Relaxed surfaces of Y5As4Te (Immm)

Miller indices refer to the conventional cell with roughly a = 4.2 Å, b = 5.9 Å, c = 20.9 Å. A slab's termination, or an adsorbate's site, needn't be the most stable one. Unless it was free, the lattice is the bulk crystal's, which may come from another functional.

A (010) slab (16 As, 4 Te and 20 Y atoms), relaxed in r2SCAN+rVV10:
40
Lattice="4.1376 0 0 0 20.8061 0 0 0 24.1182" pbc="T T F"
Te 2.069 10.403 7.234
As 2.069 6.138 7.586
As 2.069 14.668 7.586
Y 0 0 7.742
As 2.069 2.045 7.682
As 2.069 18.761 7.682
Y 0 4.08 7.847
Y 0 8.053 7.775
Y 0 12.753 7.775
Y 0 16.726 7.847
Y 2.069 10.403 10.399
As 0 8.339 10.545
As 0 12.467 10.545
Y 2.069 6.252 10.574
Y 2.069 14.554 10.574
Te 0 0 10.702
Y 2.069 2.275 10.651
As 0 4.208 10.651
As 0 16.598 10.651
Y 2.069 18.531 10.651
Te 2.069 10.403 13.416
Y 0 4.151 13.544
As 2.069 6.195 13.467
Y 0 8.128 13.467
Y 0 12.678 13.467
As 2.069 14.611 13.467
Y 0 16.655 13.544
As 2.069 2.064 13.574
As 2.069 18.743 13.574
Y 0 0 13.719
Y 2.069 2.35 16.343
Y 2.069 6.323 16.271
Y 2.069 14.483 16.271
Y 2.069 18.456 16.343
As 0 8.358 16.436
Y 2.069 10.403 16.376
As 0 12.448 16.436
As 0 4.265 16.532
As 0 16.541 16.532
Te 0 0 16.884

A (105) slab (16 As, 4 Te and 20 Y atoms), relaxed in r2SCAN+rVV10:
40
Lattice="5.8788 0 0 -2.9394 14.6705 0 0 0 24.4283" pbc="T T F"
Te 0 8.844 7.475
As 0 2.922 7.721
As 2.939 0.078 7.784
Y 0 5.717 7.79
As 2.939 5.9 7.751
As 2.939 11.772 7.783
Y 0 0.004 7.983
Y 2.939 2.951 7.984
Y 2.939 8.861 8.004
Y 0 11.951 7.993
Y 0 2.824 10.612
Y 2.939 5.912 10.728
Y 2.939 11.78 10.745
As 0 0.008 10.787
Y 2.939 0.062 10.763
As 2.939 2.991 10.793
Te 0 5.925 10.756
As 2.939 8.842 10.764
Y 0 9.014 10.803
As 0 11.829 10.781
As 2.939 5.928 13.636
As 0 8.911 13.642
As 2.939 11.76 13.648
Y 2.939 14.575 13.625
As 2.939 0.077 13.665
Te 0 2.994 13.673
Y 2.939 3.007 13.7
Y 2.939 8.857 13.665
Y 0 11.81 13.683
Y 0 6.095 13.817
Y 2.939 0.059 16.424
Y 2.939 5.968 16.444
Y 0 8.915 16.445
Y 2.939 11.638 16.435
Y 0 3.202 16.638
As 2.939 8.841 16.644
As 0 11.817 16.645
As 2.939 3.019 16.677
As 0 5.998 16.707
Te 0 0.075 16.953

A (001) slab (8 As, 2 Te and 10 Y atoms), relaxed in r2SCAN+rVV10:
20
Lattice="5.8788 0 0 0 8.2753 0 0 0 25.7031" pbc="T T F"
Te 2.939 0.006 7.431
Y 0 0.009 8.057
As 0 6.179 9.736
As 0 2.097 9.751
Y 2.939 1.974 9.947
Y 2.939 6.3 9.946
As 2.939 4.146 11.778
Y 0 4.157 11.772
Y 0 8.249 11.849
As 2.939 8.266 11.888
As 0 2.078 13.815
Y 2.939 2.095 13.854
As 0 6.198 13.925
Y 2.939 6.187 13.931
Y 0 0.094 15.756
Y 0 4.044 15.757
As 2.939 4.165 15.967
As 2.939 8.247 15.952
Y 2.939 2.06 17.646
Te 0 2.062 18.272
